Relaxed point defects in TiAlSrLaO6 (R3)

Each is one defect in a periodic cell, named by the atoms that it adds and removes. Nearby atoms may have rearranged, and its site needn't be the most stable one. Unless it was free, the lattice is the bulk crystal's, which may come from another functional.

One O vacancy (Al8La8O47Sr8Ti8, net moment 2 μB), relaxed in r2SCAN+U:
79
Lattice="-5.447 3.1448 8.8632 -5.447 -3.1448 -8.8632 0 0 26.5897" pbc="T T T"
O -5.444 -1.441 -1.324
Sr -8.161 -1.571 -1.093
Sr -2.705 -1.561 -1.142
Ti -5.436 -0.002 0
O -4.018 -0.974 1.01
O -6.76 -0.966 1.077
Al -8.164 -1.572 2.224
Al -2.708 -1.47 2.263
O -8.138 0.102 3.131
O -2.687 0.14 3.105
O -4.051 -2.269 3.306
Sr -10.864 -0.017 3.348
Sr -5.439 -0.007 3.332
O -6.862 -2.281 3.423
Ti -8.155 1.562 4.435
O -6.728 0.715 5.444
O -9.453 0.582 5.534
O -4.009 0.58 5.498
O -1.296 0.693 5.453
La -8.124 -1.572 5.564
O -5.442 -1.649 5.655
Al -5.426 0.007 6.64
Al -10.876 0.006 6.662
O -5.373 1.7 7.535
Sr -5.461 -3.133 7.76
O -4.128 -0.714 7.844
O -6.771 -0.59 7.779
O -1.37 -0.645 7.799
O -9.614 -0.63 7.936
Ti -8.164 -1.567 8.88
Ti -5.433 3.135 8.868
La -5.422 -0.026 9.936
O -6.796 2.058 9.895
O -4.049 2.262 9.915
La -0.033 -0.002 9.98
O -2.742 -0.076 10.117
O -5.405 -1.474 12.015
Sr -2.719 -1.57 12.194
O -6.891 0.833 12.241
O -4.073 0.923 12.258
Ti -5.421 -0.009 13.298
O -4.048 -0.903 14.329
La -5.442 -3.13 14.395
O -6.768 -0.959 14.37
La -8.145 1.564 14.422
O -5.471 1.493 14.558
Al -8.16 -1.575 15.514
O -8.135 0.097 16.436
O -2.687 0.094 16.367
Sr -5.407 0.002 16.64
O -6.873 -2.289 16.721
O -4.086 -2.208 16.709
Ti -8.155 1.575 17.725
La -8.155 -1.527 18.81
La -2.715 -1.548 18.834
O -4.051 0.5 18.849
O -9.482 0.61 18.806
O -6.763 0.691 18.765
O -1.301 0.733 18.812
O -5.553 -1.704 19.014
Al -10.886 0 19.954
Al -5.445 -0.024 19.955
O -5.412 1.663 20.866
O -6.826 -0.619 21.122
O -1.375 -0.646 21.097
Sr -2.724 1.544 21.077
O -9.606 -0.701 21.177
O -4.181 -0.747 21.19
Ti -8.154 -1.551 22.183
Ti -5.432 3.131 22.157
O -6.752 2.163 23.216
O -4.029 2.277 23.2
La -5.434 0.008 23.26
O -8.2 -0.084 23.441
O -2.752 -0.068 23.399
Al -8.162 1.574 24.383
O -4.079 0.928 25.544
O -6.866 0.879 25.601
O -5.445 1.483 27.855
